Relaxed structures: Fm-3m Ag(111) on Pnna BiNbO4(010)

4 cells of Ag(111) on 1 of BiNbO4(010), with [1-21] along [001]; the film is strained by −0.4% and −1.6% in the plane and +0.9% along its normal. The learned potential PET-MAD placed the film on the substrate, for up to three pairs of terminations. DFT then relaxed up to 6 Å on each side of the interface, with the rest of the substrate held and the rest of the film rigid, and the same atoms of each slab alone.

The interface (Ag20Bi8Nb8O32), relaxed in r2SCAN+rVV10:
68
Lattice="4.9798 0 0 0 5.6805 0 0 0 48" pbc="T T F"
Bi 3.579 4.158 6.934
O 4.368 2.336 7.509
O 0.292 5.044 7.653
O 2.464 0.698 8.712
O 2.586 3.715 8.729
Nb 3.707 1.892 9.278
Nb 1.115 4.854 9.393
O 0.068 3.488 10.033
O 4.965 0.695 10.061
O 2.889 2.359 11.048
O 2.036 5.189 11.149
Bi 1.369 1.42 12.242
Bi 3.611 4.26 12.242
O 2.907 0.469 13.396
O 2.073 3.31 13.396
O 0.025 2.041 14.491
O 4.955 4.881 14.491
Nb 3.735 0.859 15.161
Nb 1.245 3.699 15.161
O 2.465 2.041 15.831
O 2.515 4.881 15.831
O 4.563 0.469 16.925
O 0.417 3.31 16.925
Bi 1.121 1.42 18.079
Bi 3.859 4.26 18.079
O 4.563 2.371 19.233
O 0.417 5.211 19.233
O 2.465 0.799 20.327
O 2.515 3.639 20.327
Nb 3.735 1.981 20.997
Nb 1.245 4.821 20.997
O 0.025 0.799 21.667
O 4.955 3.639 21.667
O 2.907 2.371 22.761
O 2.073 5.211 22.761
Bi 1.369 1.42 23.915
Bi 3.611 4.26 23.915
O 2.963 0.494 25.016
O 2.058 3.356 25.11
O 0.173 1.879 26.189
O 4.748 4.646 26.223
Nb 3.879 0.696 26.782
Nb 1.244 3.644 26.934
O 2.605 2.061 27.384
O 2.231 5.124 27.527
O 4.566 0.435 28.577
O 0.651 3.088 28.659
Bi 1.504 1.139 29.052
Ag 4.838 3.347 31.484
Ag 4.809 0.495 31.676
Ag 2.337 4.751 31.658
Ag 2.362 1.946 31.76
Ag 1.515 0.5 34.044
Ag 4.024 1.932 34.021
Ag 1.495 3.357 34.022
Ag 4.002 4.755 33.998
Ag 3.167 0.506 36.394
Ag 0.677 1.926 36.394
Ag 3.167 3.346 36.394
Ag 0.677 4.766 36.394
Ag 4.824 0.502 38.764
Ag 2.334 1.922 38.764
Ag 4.824 3.342 38.764
Ag 2.334 4.762 38.764
Ag 1.501 0.505 41.146
Ag 3.99 1.925 41.146
Ag 1.501 3.345 41.146
Ag 3.99 4.765 41.146

The strained slab of Fm-3m Ag(111) alone (Ag20), relaxed in r2SCAN+rVV10:
20
Lattice="4.9798 0 0 0 5.6805 0 0 0 23.04" pbc="T T F"
Ag 4.848 0.519 6.772
Ag 2.357 1.938 6.773
Ag 4.847 3.359 6.768
Ag 2.356 4.779 6.766
Ag 1.517 0.512 9.158
Ag 4.005 1.933 9.155
Ag 1.511 3.355 9.154
Ag 4.003 4.773 9.152
Ag 3.157 0.515 11.522
Ag 0.667 1.936 11.522
Ag 3.157 3.356 11.522
Ag 0.667 4.776 11.522
Ag 4.815 0.511 13.892
Ag 2.325 1.932 13.892
Ag 4.815 3.352 13.892
Ag 2.325 4.772 13.892
Ag 1.491 0.514 16.274
Ag 3.981 1.934 16.274
Ag 1.491 3.355 16.274
Ag 3.981 4.775 16.274
